Relaxed surfaces of MoN (P63mc)

Miller indices refer to the conventional cell with roughly a = 5.7 Å, c = 5.6 Å. A slab's termination, or an adsorbate's site, needn't be the most stable one. Unless it was free, the lattice is the bulk crystal's, which may come from another functional.

A (10-10) slab with CO added as an adsorbate (1 C, 16 Mo, 16 N and 1 O atoms), relaxed in RPBE with the first 18 atoms held:
34
Lattice="5.6856 0 0 0 5.7756 0 0 0 23.7512" pbc="T T F"
N 0.03 0 6.243
N 0.01 2.888 6.236
Mo 4.348 1.384 7.035
Mo 1.353 1.534 7.032
Mo 1.353 4.242 7.032
Mo 4.348 4.392 7.035
N 2.82 0 7.509
N 2.896 2.888 7.543
N 0.006 1.443 8.614
N 0.006 4.332 8.614
Mo 4.274 0 9.253
Mo 1.376 2.888 9.377
Mo 4.219 2.888 9.377
Mo 1.431 0 9.5
N 2.878 1.446 10.209
N 2.878 4.33 10.209
N 5.569 0 11.044
N 0.035 2.888 11.042
Mo 1.401 1.371 11.883
Mo 1.401 4.406 11.882
Mo 4.267 1.491 11.957
Mo 4.266 4.284 11.958
N 2.865 0 12.665
N 2.762 2.888 12.662
N 0.004 1.436 13.655
N 0.008 4.337 13.658
Mo 1.483 0.004 14.245
Mo 4.186 2.889 14.219
Mo 4.157 5.772 14.266
Mo 1.425 2.88 14.632
N 2.894 1.417 15.045
N 2.887 4.356 15.044
C 0.644 2.865 16.456
O 0.278 2.851 17.567

A (10-10) slab with CO added as an adsorbate (1 C, 16 Mo, 16 N and 1 O atoms), relaxed in RPBE with the first 19 atoms held:
34
Lattice="5.6856 0 0 0 5.7756 0 0 0 23.7512" pbc="T T F"
N 2.803 1.441 6.244
N 2.803 4.335 6.244
Mo 4.151 0 7.032
Mo 1.499 2.888 7.019
Mo 4.175 2.888 7.032
Mo 1.471 0 7.054
N 5.657 1.443 7.496
N 5.657 4.333 7.496
N 2.889 0 8.628
N 2.766 2.888 8.611
Mo 4.274 1.551 9.312
Mo 4.274 4.225 9.312
Mo 1.431 1.337 9.435
Mo 1.431 4.439 9.435
N 5.569 0 10.207
N 0.035 2.888 10.209
N 2.878 1.446 11.042
N 2.878 4.33 11.042
Mo 1.431 0 11.751
Mo 1.394 2.878 11.905
Mo 4.23 2.881 11.93
Mo 4.249 5.771 11.97
N 0.011 1.425 12.66
N 0.028 4.325 12.653
N 2.77 0.002 13.603
N 2.88 2.876 13.623
Mo 4.316 1.355 14.216
Mo 4.346 4.421 14.236
Mo 1.319 1.589 14.284
Mo 1.452 4.261 14.572
N 5.677 0.019 15.039
N 5.577 2.867 15.027
C 2.245 4.13 16.391
O 2.603 4.044 17.502

A (10-10) slab (16 Mo and 16 N atoms), relaxed in RPBE with the first 18 atoms held:
32
Lattice="5.6856 0 0 0 5.7756 0 0 0 23.7512" pbc="T T F"
N 0.03 0 6.243
N 0.01 2.888 6.236
Mo 4.348 1.384 7.035
Mo 1.353 1.534 7.032
Mo 1.353 4.242 7.032
Mo 4.348 4.392 7.035
N 2.82 0 7.509
N 2.896 2.888 7.543
N 0.006 1.443 8.614
N 0.006 4.332 8.614
Mo 4.274 0 9.253
Mo 1.376 2.888 9.377
Mo 4.219 2.888 9.377
Mo 1.431 0 9.5
N 2.878 1.446 10.209
N 2.878 4.33 10.209
N 5.569 0 11.044
N 0.035 2.888 11.042
Mo 1.398 1.424 11.933
Mo 4.275 1.469 11.95
Mo 4.275 4.307 11.949
Mo 1.397 4.353 11.934
N 2.861 0.001 12.642
N 2.8 2.888 12.65
N 5.678 1.443 13.778
N 5.683 4.332 13.78
Mo 1.498 0.003 14.234
Mo 4.186 2.891 14.219
Mo 4.174 5.772 14.239
Mo 1.51 2.882 14.264
N 2.836 1.444 15.026
N 2.832 4.331 15.025

A (10-10) slab (16 Mo and 16 N atoms), relaxed in RPBE with the first 19 atoms held:
32
Lattice="5.6856 0 0 0 5.7756 0 0 0 23.7512" pbc="T T F"
N 2.803 1.441 6.244
N 2.803 4.335 6.244
Mo 4.151 0 7.032
Mo 1.499 2.888 7.019
Mo 4.175 2.888 7.032
Mo 1.471 0 7.054
N 5.657 1.443 7.496
N 5.657 4.333 7.496
N 2.889 0 8.628
N 2.766 2.888 8.611
Mo 4.274 1.551 9.312
Mo 4.274 4.225 9.312
Mo 1.431 1.337 9.435
Mo 1.431 4.439 9.435
N 5.569 0 10.207
N 0.035 2.888 10.209
N 2.878 1.446 11.042
N 2.878 4.33 11.042
Mo 1.431 0 11.751
Mo 4.246 0 11.946
Mo 1.416 2.888 11.915
Mo 4.237 2.888 11.927
N 0.009 1.434 12.636
N 0.01 4.342 12.636
N 2.802 0 13.746
N 2.893 2.888 13.715
Mo 4.339 1.37 14.207
Mo 1.342 1.534 14.231
Mo 1.342 4.241 14.231
Mo 4.338 4.404 14.207
N 5.681 2.887 15.012
N 0.026 5.775 15.01
